Relaxed structures from a DFT study of these cases:
- interstitial Cl in WSi2 (I4/mmm)
- off-center Cl on W's site in WSi2 (I4/mmm)
- Cl on Si's site in WSi2 (I4/mmm)

They can include metastable forms and reference structures, such as a clean host or a free molecule. Learned potentials proposed many of the starting structures, and made any amorphous part.

A periodic cell (ClSi150W75), relaxed in r2SCAN:
226
Lattice="-16.0581 0 0 0 16.0581 0 8.029 8.029 -11.7061" pbc="T T T"
W -1.603 11.243 -11.705
W 1.603 11.243 -11.705
W -4.804 11.255 -11.703
W 4.804 11.255 -11.703
W -8.029 14.452 -11.7
W -4.812 14.452 -11.704
W -1.602 14.452 -11.704
W 1.602 14.452 -11.704
W 4.812 14.452 -11.704
W -4.804 17.65 -11.703
W 4.804 17.65 -11.703
W -1.603 17.661 -11.705
W 1.603 17.661 -11.705
W -8.029 8.356 -11.541
W -8.029 20.548 -11.541
Si 0 9.636 -10.419
Si -6.38 9.709 -10.357
Si -3.202 9.652 -10.412
Si 3.202 9.652 -10.412
Si 6.38 9.709 -10.357
Si 0 12.846 -10.416
Si -6.418 12.855 -10.412
Si -3.205 12.852 -10.415
Si 3.205 12.852 -10.415
Si 6.418 12.855 -10.412
Si -6.418 16.05 -10.412
Si 6.418 16.05 -10.412
Si -3.205 16.052 -10.415
Si 0 16.059 -10.416
Si 3.205 16.052 -10.415
Si -6.38 19.196 -10.357
Si 6.38 19.196 -10.357
Si -3.202 19.253 -10.412
Si 0 19.269 -10.419
Si 3.202 19.253 -10.412
Si -6.454 22.481 -10.368
Si -3.226 22.481 -10.416
Si 0 22.481 -10.424
Si 3.226 22.481 -10.416
Si 6.454 22.481 -10.368
Si -4.827 8.034 -9.082
Si -1.609 8.026 -9.098
Si 1.609 8.026 -9.098
Si 4.827 8.034 -9.082
Si -8.029 8.063 -9.054
Si -1.604 11.24 -9.094
Si 1.604 11.24 -9.094
Si -8.029 11.264 -9.07
Si -4.804 11.262 -9.08
Si 4.804 11.262 -9.08
Si -8.029 14.452 -9.086
Si -4.814 14.452 -9.09
Si -1.603 14.452 -9.094
Si 1.603 14.452 -9.094
Si 4.814 14.452 -9.09
Si -8.029 17.641 -9.07
Si -4.804 17.642 -9.08
Si 4.804 17.642 -9.08
Si -1.604 17.664 -9.094
Si 1.604 17.664 -9.094
Si -8.029 20.841 -9.054
Si -4.827 20.87 -9.082
Si -1.609 20.879 -9.098
Si 1.609 20.879 -9.098
Si 4.827 20.87 -9.082
W -9.636 6.423 -7.789
W -6.422 6.423 -7.789
W -3.217 6.423 -7.81
W 0 6.423 -7.814
W 3.217 6.423 -7.81
W -3.213 9.632 -7.809
W 0 9.627 -7.814
W 3.213 9.632 -7.809
W -9.649 9.658 -7.778
W -6.41 9.658 -7.778
W -3.206 12.849 -7.801
W 0 12.841 -7.807
W 3.206 12.849 -7.801
W -9.641 12.855 -7.795
W -6.417 12.855 -7.795
W -9.641 16.05 -7.795
W -6.417 16.05 -7.795
W -3.206 16.055 -7.801
W 0 16.063 -7.807
W 3.206 16.055 -7.801
W -9.649 19.246 -7.778
W -6.41 19.246 -7.778
W -3.213 19.273 -7.809
W 0 19.278 -7.814
W 3.213 19.273 -7.809
Si -11.234 4.82 -6.513
Si -8.029 4.811 -6.506
Si -4.824 4.82 -6.513
Si -1.609 4.824 -6.524
Si 1.609 4.824 -6.524
Si -11.234 8.027 -6.513
Si -8.029 8.036 -6.506
Si -4.824 8.027 -6.513
Si -1.609 8.023 -6.524
Si 1.609 8.023 -6.524
Si -11.242 11.242 -6.511
Si -4.816 11.242 -6.511
Si -1.607 11.228 -6.527
Si 1.607 11.228 -6.527
Si -8.029 11.251 -6.505
Si -11.242 14.452 -6.512
Si -8.029 14.452 -6.508
Si -4.816 14.452 -6.512
Si -1.605 14.452 -6.525
Si 1.605 14.452 -6.525
Si -11.242 17.662 -6.511
Si -8.029 17.653 -6.505
Si -4.816 17.662 -6.511
Si -1.607 17.677 -6.527
Si 1.607 17.677 -6.527
Si -9.631 6.423 -5.188
Si -6.427 6.423 -5.188
Si -3.217 6.423 -5.195
Si 0 6.423 -5.199
Si 3.217 6.423 -5.195
Si -9.627 9.629 -5.188
Si -6.431 9.629 -5.188
Si -3.223 9.613 -5.206
Si 0 9.604 -5.212
Si 3.223 9.613 -5.206
Si -9.634 12.849 -5.188
Si -6.424 12.849 -5.188
Si -3.215 12.843 -5.208
Si 0 12.839 -5.22
Si 3.215 12.843 -5.208
Si -9.634 16.055 -5.188
Si -6.424 16.055 -5.188
Si -3.215 16.062 -5.208
Si 0 16.066 -5.22
Si 3.215 16.062 -5.208
Si -9.627 19.275 -5.188
Si -6.431 19.275 -5.188
Si -3.223 19.292 -5.206
Si 0 19.301 -5.212
Si 3.223 19.292 -5.206
W -11.236 4.822 -3.902
W -8.029 4.819 -3.896
W -4.822 4.822 -3.902
W -1.611 4.827 -3.91
W 1.611 4.827 -3.91
W -11.236 8.024 -3.902
W -8.029 8.028 -3.896
W -4.822 8.024 -3.902
W -1.611 8.019 -3.91
W 1.611 8.019 -3.91
W -11.229 11.225 -3.911
W -8.029 11.241 -3.896
W -4.829 11.225 -3.911
W -1.624 11.199 -3.935
W 1.624 11.199 -3.935
W -11.244 14.452 -3.901
W -8.029 14.452 -3.894
W -4.814 14.452 -3.901
W -1.616 14.452 -3.912
W 1.616 14.452 -3.912
W -11.229 17.68 -3.911
W -8.029 17.663 -3.896
W -4.829 17.68 -3.911
W -1.624 17.706 -3.935
W 1.624 17.706 -3.935
Si -12.808 12.728 -2.669
Si -3.25 12.728 -2.669
Si 0 12.684 -2.732
Si -12.808 16.177 -2.669
Si -3.25 16.177 -2.669
Si 0 16.221 -2.732
Si -12.838 3.241 -2.618
Si -9.63 3.218 -2.611
Si -6.428 3.218 -2.611
Si -3.22 3.241 -2.618
Si 0 3.247 -2.621
Si -12.84 6.423 -2.614
Si -9.632 6.423 -2.611
Si -6.427 6.423 -2.611
Si -3.218 6.423 -2.614
Si 0 6.423 -2.615
Si -12.838 9.606 -2.618
Si -9.63 9.628 -2.611
Si -6.428 9.628 -2.611
Si -3.22 9.606 -2.618
Si 0 9.6 -2.621
Si -9.63 12.841 -2.616
Si -6.428 12.841 -2.616
Si -9.63 16.063 -2.616
Si -6.428 16.063 -2.616
Si -13.963 14.452 -1.505
Si -2.095 14.452 -1.505
Si -11.231 1.624 -1.283
Si -8.029 1.609 -1.287
Si -4.827 1.624 -1.283
Si -14.437 1.651 -1.298
Si -1.621 1.651 -1.298
Si -14.451 4.831 -1.29
Si -11.232 4.825 -1.289
Si -8.029 4.821 -1.287
Si -4.826 4.825 -1.289
Si -1.607 4.831 -1.29
Si -14.451 8.016 -1.29
Si -11.232 8.021 -1.289
Si -8.029 8.026 -1.287
Si -4.826 8.021 -1.289
Si -1.607 8.016 -1.29
Si -14.437 11.195 -1.298
Si -11.231 11.223 -1.283
Si -8.029 11.238 -1.287
Si -4.827 11.223 -1.283
Si -1.621 11.195 -1.298
Si -11.215 14.452 -1.29
Si -8.029 14.452 -1.288
Si -4.843 14.452 -1.29
Cl 0 14.452 -0.86
W -12.862 0.019 -0.004
W -9.644 0.002 -0.002
W -6.415 0.002 -0.002
W -3.196 0.019 -0.004
W 0 3.262 -0.012
W 0 9.585 -0.012
W -12.862 12.827 -0.004
W -9.644 12.844 -0.002
W -6.415 12.844 -0.002
W -3.196 12.827 -0.004

A periodic cell (ClSi150W74), relaxed in r2SCAN:
225
Lattice="-16.0581 0 0 0 16.0581 0 8.029 8.029 -11.7061" pbc="T T T"
W -1.602 14.456 -11.704
W 1.602 14.456 -11.704
W -1.602 17.661 -11.704
W 1.602 17.661 -11.704
Cl -8.029 8.029 -10.815
Si -6.313 9.745 -10.45
Si 6.313 9.745 -10.45
Si -6.313 22.371 -10.45
Si 6.313 22.371 -10.45
Si -3.199 9.645 -10.417
Si 0 9.636 -10.419
Si 3.199 9.645 -10.417
Si -6.413 12.859 -10.417
Si -3.201 12.857 -10.418
Si 0 12.85 -10.416
Si 3.201 12.857 -10.418
Si 6.413 12.859 -10.417
Si -6.422 16.058 -10.419
Si -3.208 16.058 -10.416
Si 0 16.058 -10.41
Si 3.208 16.058 -10.416
Si 6.422 16.058 -10.419
Si -6.413 19.257 -10.417
Si -3.201 19.259 -10.418
Si 0 19.266 -10.416
Si 3.201 19.259 -10.418
Si 6.413 19.257 -10.417
Si -3.199 22.471 -10.417
Si 0 22.481 -10.419
Si 3.199 22.471 -10.417
Si -4.83 8.029 -9.118
Si -1.606 8.029 -9.094
Si 1.606 8.029 -9.094
Si 4.83 8.029 -9.118
Si -8.029 11.229 -9.118
Si -1.6 11.245 -9.092
Si 1.6 11.245 -9.092
Si -4.792 11.266 -9.09
Si 4.792 11.266 -9.09
Si -8.029 14.452 -9.094
Si -4.813 14.459 -9.092
Si -1.603 14.456 -9.087
Si 1.603 14.456 -9.087
Si 4.813 14.459 -9.092
Si -8.029 17.664 -9.094
Si -4.813 17.658 -9.092
Si -1.603 17.661 -9.087
Si 1.603 17.661 -9.087
Si 4.813 17.658 -9.092
Si -8.029 20.888 -9.118
Si -4.792 20.85 -9.09
Si -1.6 20.871 -9.092
Si 1.6 20.871 -9.092
Si 4.792 20.85 -9.09
Si -8.029 8.029 -8.747
W -9.646 6.412 -7.8
W -6.412 6.412 -7.8
W -3.212 6.42 -7.805
W 0 6.424 -7.806
W 3.212 6.42 -7.805
W -9.646 9.646 -7.8
W -6.412 9.646 -7.8
W -3.212 9.638 -7.805
W 0 9.635 -7.806
W 3.212 9.638 -7.805
W -9.638 12.846 -7.805
W -6.42 12.846 -7.805
W 0 12.849 -7.799
W -3.205 12.853 -7.801
W 3.205 12.853 -7.801
W -9.635 16.058 -7.806
W -6.424 16.058 -7.806
W -3.209 16.058 -7.799
W 0 16.058 -7.792
W 3.209 16.058 -7.799
W -9.638 19.27 -7.805
W -6.42 19.27 -7.805
W -3.205 19.263 -7.801
W 0 19.267 -7.799
W 3.205 19.263 -7.801
Si -11.252 4.806 -6.511
Si -8.029 4.806 -6.516
Si -4.806 4.806 -6.511
Si -1.606 4.817 -6.515
Si 1.606 4.817 -6.515
Si -11.252 8.029 -6.516
Si -4.806 8.029 -6.516
Si -1.605 8.029 -6.517
Si 1.605 8.029 -6.517
Si -1.606 11.241 -6.515
Si 1.606 11.241 -6.515
Si -11.252 11.252 -6.511
Si -8.029 11.252 -6.516
Si -4.806 11.252 -6.511
Si -11.241 14.452 -6.515
Si -8.029 14.453 -6.517
Si -4.817 14.452 -6.515
Si -1.603 14.455 -6.504
Si 1.603 14.455 -6.504
Si -11.241 17.664 -6.515
Si -8.029 17.663 -6.517
Si -4.817 17.664 -6.515
Si -1.603 17.661 -6.504
Si 1.603 17.661 -6.504
Si -8.029 8.029 -6.398
Si -9.647 6.411 -5.183
Si -6.411 6.411 -5.183
Si -3.209 6.423 -5.192
Si 0 6.423 -5.193
Si 3.209 6.423 -5.192
Si -9.647 9.647 -5.183
Si -6.411 9.647 -5.183
Si -3.209 9.636 -5.192
Si 0 9.635 -5.193
Si 3.209 9.636 -5.192
Si -9.636 12.849 -5.192
Si -6.423 12.849 -5.192
Si 0 12.844 -5.186
Si -3.207 12.851 -5.186
Si 3.207 12.851 -5.186
Si -9.635 16.058 -5.193
Si -6.423 16.058 -5.193
Si -3.214 16.058 -5.186
Si 0 16.058 -5.165
Si 3.214 16.058 -5.186
Si -9.636 19.268 -5.192
Si -6.423 19.268 -5.192
Si -3.207 19.265 -5.186
Si 0 19.272 -5.186
Si 3.207 19.265 -5.186
W -11.24 4.818 -3.903
W -8.029 4.82 -3.903
W -4.818 4.818 -3.903
W -1.609 4.821 -3.907
W 1.609 4.821 -3.907
W -11.238 8.029 -3.903
W -8.029 8.029 -3.892
W -4.82 8.029 -3.903
W -1.607 8.029 -3.904
W 1.607 8.029 -3.904
W -11.24 11.24 -3.903
W -8.029 11.238 -3.903
W -4.818 11.24 -3.903
W -1.609 11.237 -3.907
W 1.609 11.237 -3.907
W -11.237 14.449 -3.907
W -4.821 14.449 -3.907
W -8.029 14.451 -3.904
W -1.604 14.454 -3.888
W 1.604 14.454 -3.888
W -11.237 17.667 -3.907
W -8.029 17.665 -3.904
W -4.821 17.667 -3.907
W -1.604 17.662 -3.888
W 1.604 17.662 -3.888
Si -12.858 3.2 -2.606
Si -9.633 3.214 -2.615
Si -6.425 3.214 -2.615
Si -3.2 3.2 -2.606
Si 0 3.221 -2.608
Si -12.844 6.425 -2.615
Si -9.634 6.424 -2.61
Si -6.424 6.424 -2.61
Si -3.214 6.425 -2.615
Si 0 6.423 -2.615
Si -12.844 9.633 -2.615
Si -9.634 9.634 -2.61
Si -6.424 9.634 -2.61
Si -3.214 9.633 -2.615
Si 0 9.635 -2.615
Si -9.633 12.844 -2.615
Si -6.425 12.844 -2.615
Si 0 12.837 -2.608
Si -12.858 12.858 -2.606
Si -3.2 12.858 -2.606
Si -12.837 16.058 -2.608
Si -9.635 16.058 -2.615
Si -6.423 16.058 -2.615
Si -3.221 16.058 -2.608
Si 0 16.058 -2.567
Si -11.231 1.619 -1.299
Si -8.029 1.608 -1.291
Si -4.827 1.619 -1.299
Si -14.439 4.827 -1.299
Si -11.227 4.831 -1.294
Si -8.029 4.819 -1.288
Si -4.831 4.831 -1.294
Si -1.619 4.827 -1.299
Si -14.45 8.029 -1.291
Si -11.239 8.029 -1.288
Si -8.029 8.029 -1.281
Si -4.819 8.029 -1.288
Si -1.608 8.029 -1.291
Si -14.439 11.231 -1.299
Si -11.227 11.227 -1.294
Si -8.029 11.239 -1.288
Si -4.831 11.227 -1.294
Si -1.619 11.231 -1.299
Si -11.231 14.439 -1.299
Si -4.827 14.439 -1.299
Si -8.029 14.45 -1.291
Si -14.48 1.578 -1.248
Si -1.578 1.578 -1.248
Si -14.48 14.48 -1.248
Si -1.578 14.48 -1.248
W -9.642 0 -0.002
W -6.416 0 -0.002
W -12.811 3.247 -0.009
W -9.628 3.216 -0.001
W -6.43 3.216 -0.001
W -3.247 3.247 -0.009
W 0 3.254 -0.01
W -12.843 6.43 -0.001
W -3.216 6.43 -0.001
W 0 6.416 -0.002
W -12.843 9.628 -0.001
W -3.216 9.628 -0.001
W 0 9.642 -0.002
W -12.811 12.811 -0.009
W -9.628 12.843 -0.001
W -6.43 12.843 -0.001
W -3.247 12.811 -0.009
W 0 12.804 -0.01
W -12.804 16.058 -0.01
W -3.254 16.058 -0.01

A periodic cell (ClSi149W75), relaxed in r2SCAN:
225
Lattice="-16.0581 0 0 0 16.0581 0 8.029 8.029 -11.7061" pbc="T T T"
W -7.988 8.07 -11.68
W 4.777 8.07 -11.68
W -4.816 11.242 -11.705
W 1.604 11.242 -11.705
W -4.816 17.662 -11.705
W 1.604 17.662 -11.705
W -7.988 20.835 -11.68
W 4.777 20.835 -11.68
Si -6.431 9.627 -10.411
Si -3.212 9.634 -10.417
Si 0.001 9.634 -10.417
Si 3.22 9.627 -10.411
Si 6.423 9.636 -10.406
Si -6.424 12.846 -10.417
Si -3.211 12.847 -10.416
Si -0.001 12.847 -10.416
Si 3.212 12.846 -10.417
Si 6.423 12.846 -10.416
Si -6.424 16.059 -10.417
Si -3.211 16.058 -10.416
Si -0.001 16.058 -10.416
Si 3.212 16.059 -10.417
Si 6.423 16.059 -10.416
Si -6.431 19.278 -10.411
Si -3.212 19.27 -10.417
Si 0.001 19.27 -10.417
Si 3.22 19.278 -10.411
Si 6.423 19.268 -10.406
Si -6.422 22.481 -10.406
Si -3.212 22.481 -10.416
Si 0.001 22.481 -10.416
Si 3.21 22.481 -10.406
Si 6.423 22.481 -10.402
Si -8.027 8.031 -9.095
Si -4.818 8.029 -9.092
Si -1.606 8.028 -9.094
Si 1.606 8.029 -9.092
Si 4.816 8.031 -9.095
Si -8.029 11.24 -9.092
Si -4.817 11.241 -9.094
Si -1.606 11.242 -9.095
Si 1.605 11.241 -9.094
Si 4.817 11.24 -9.092
Si -8.03 14.452 -9.094
Si -4.816 14.452 -9.095
Si -1.606 14.452 -9.095
Si 1.604 14.452 -9.095
Si 4.818 14.452 -9.094
Si -8.029 17.664 -9.092
Si -4.817 17.663 -9.094
Si -1.606 17.663 -9.095
Si 1.605 17.663 -9.094
Si 4.817 17.664 -9.092
Si -8.027 20.874 -9.095
Si -4.818 20.876 -9.092
Si -1.606 20.876 -9.094
Si 1.606 20.876 -9.092
Si 4.816 20.874 -9.095
W -9.635 6.423 -7.81
W -6.42 6.423 -7.796
W -3.211 6.423 -7.803
W -0.001 6.423 -7.803
W 3.208 6.423 -7.796
W -9.635 9.638 -7.796
W -6.419 9.639 -7.801
W -3.21 9.635 -7.803
W -0.002 9.635 -7.803
W 3.207 9.639 -7.801
W -9.635 12.847 -7.803
W -6.423 12.849 -7.803
W -3.214 12.844 -7.807
W 0.002 12.844 -7.807
W 3.211 12.849 -7.803
W -9.635 16.058 -7.803
W -6.423 16.056 -7.803
W -3.214 16.06 -7.807
W 0.002 16.06 -7.807
W 3.211 16.056 -7.803
W -9.635 19.266 -7.796
W -6.419 19.265 -7.801
W -3.21 19.269 -7.803
W -0.002 19.269 -7.803
W 3.207 19.265 -7.801
Si -11.24 4.818 -6.517
Si -8.029 4.818 -6.517
Si -4.818 4.818 -6.515
Si -1.606 4.818 -6.515
Si 1.607 4.818 -6.515
Si -11.24 8.029 -6.517
Si -8.029 8.029 -6.517
Si -4.818 8.029 -6.515
Si -1.606 8.028 -6.515
Si 1.607 8.029 -6.515
Si -11.24 11.24 -6.515
Si -8.03 11.24 -6.515
Si -4.819 11.239 -6.518
Si -1.606 11.237 -6.517
Si 1.607 11.239 -6.518
Si -11.24 14.452 -6.515
Si -8.03 14.452 -6.515
Si -4.821 14.452 -6.517
Si -1.606 14.452 -6.521
Si 1.61 14.452 -6.517
Si -11.24 17.665 -6.515
Si -8.03 17.665 -6.515
Si -4.819 17.665 -6.518
Si -1.606 17.668 -6.517
Si 1.607 17.665 -6.518
Si -9.635 6.423 -5.192
Si -6.423 6.423 -5.192
Si -3.212 6.423 -5.19
Si 0 6.423 -5.19
Si 3.211 6.423 -5.192
Si -9.635 9.635 -5.192
Si -6.431 9.627 -5.195
Si -3.215 9.629 -5.193
Si 0.003 9.629 -5.193
Si 3.22 9.627 -5.195
Si -9.635 12.846 -5.19
Si -6.429 12.843 -5.193
Si 3.217 12.843 -5.193
Si -3.205 12.853 -5.2
Si -0.007 12.853 -5.2
Si -9.635 16.059 -5.19
Si -6.429 16.061 -5.193
Si -3.205 16.051 -5.2
Si -0.007 16.051 -5.2
Si 3.217 16.061 -5.193
Si -9.635 19.269 -5.192
Si -6.431 19.278 -5.195
Si -3.215 19.275 -5.193
Si 0.003 19.275 -5.193
Si 3.22 19.278 -5.195
W -11.239 4.819 -3.901
W -8.031 4.819 -3.901
W -4.818 4.818 -3.902
W -1.606 4.814 -3.901
W 1.607 4.818 -3.902
W -11.239 8.027 -3.901
W -8.031 8.027 -3.901
W -4.818 8.028 -3.902
W -1.606 8.033 -3.901
W 1.607 8.028 -3.902
W -11.24 11.24 -3.902
W -8.03 11.24 -3.902
W -4.829 11.229 -3.912
W -1.606 11.244 -3.9
W 1.617 11.229 -3.912
W -11.245 14.452 -3.901
W -8.025 14.452 -3.901
W -4.814 14.452 -3.9
W -1.606 14.452 -3.928
W 1.603 14.452 -3.9
W -11.24 17.665 -3.902
W -8.03 17.665 -3.902
W -4.829 17.676 -3.912
W -1.606 17.661 -3.9
W 1.617 17.676 -3.912
Si -12.841 3.217 -2.614
Si -9.635 3.212 -2.612
Si -6.429 3.217 -2.614
Si -3.21 3.214 -2.609
Si -0.002 3.214 -2.609
Si -12.846 6.423 -2.612
Si -9.635 6.423 -2.612
Si -6.424 6.423 -2.612
Si -3.212 6.423 -2.612
Si 0.001 6.423 -2.612
Si -12.841 9.63 -2.614
Si -9.635 9.634 -2.612
Si -6.429 9.63 -2.614
Si -3.21 9.632 -2.609
Si -0.002 9.632 -2.609
Si -12.844 12.848 -2.609
Si -9.635 12.846 -2.612
Si -6.426 12.848 -2.609
Si -3.29 12.768 -2.636
Si 0.079 12.768 -2.636
Si -12.844 16.056 -2.609
Si -9.635 16.059 -2.612
Si -6.426 16.056 -2.609
Si -3.29 16.137 -2.636
Si 0.079 16.137 -2.636
Cl -1.606 14.452 -1.527
Si -14.434 1.624 -1.282
Si -11.24 1.605 -1.29
Si -8.03 1.605 -1.29
Si -4.835 1.624 -1.282
Si -1.606 1.587 -1.278
Si -14.453 4.818 -1.29
Si -11.239 4.819 -1.289
Si -8.03 4.819 -1.289
Si -4.817 4.818 -1.29
Si -1.606 4.816 -1.286
Si -14.453 8.029 -1.29
Si -11.239 8.028 -1.289
Si -8.03 8.028 -1.289
Si -4.817 8.029 -1.29
Si -1.606 8.03 -1.286
Si -14.434 11.223 -1.282
Si -11.24 11.241 -1.29
Si -8.03 11.241 -1.29
Si -4.835 11.223 -1.282
Si -1.606 11.26 -1.278
Si -14.472 14.452 -1.278
Si -11.242 14.452 -1.286
Si -8.028 14.452 -1.286
Si -4.798 14.452 -1.278
W -12.84 -0.001 0
W -9.635 0 0
W -6.43 -0.001 0
W -9.635 3.212 0
W -3.211 3.219 0
W -0.001 3.219 0
W -12.846 6.423 0
W -9.635 6.423 0.001
W -6.424 6.423 0
W -3.212 6.423 0
W 0 6.423 0
W -9.635 9.635 0
W -3.211 9.628 0
W -0.001 9.628 0
W -12.84 12.847 0
W -9.635 12.846 0
W -6.43 12.847 0
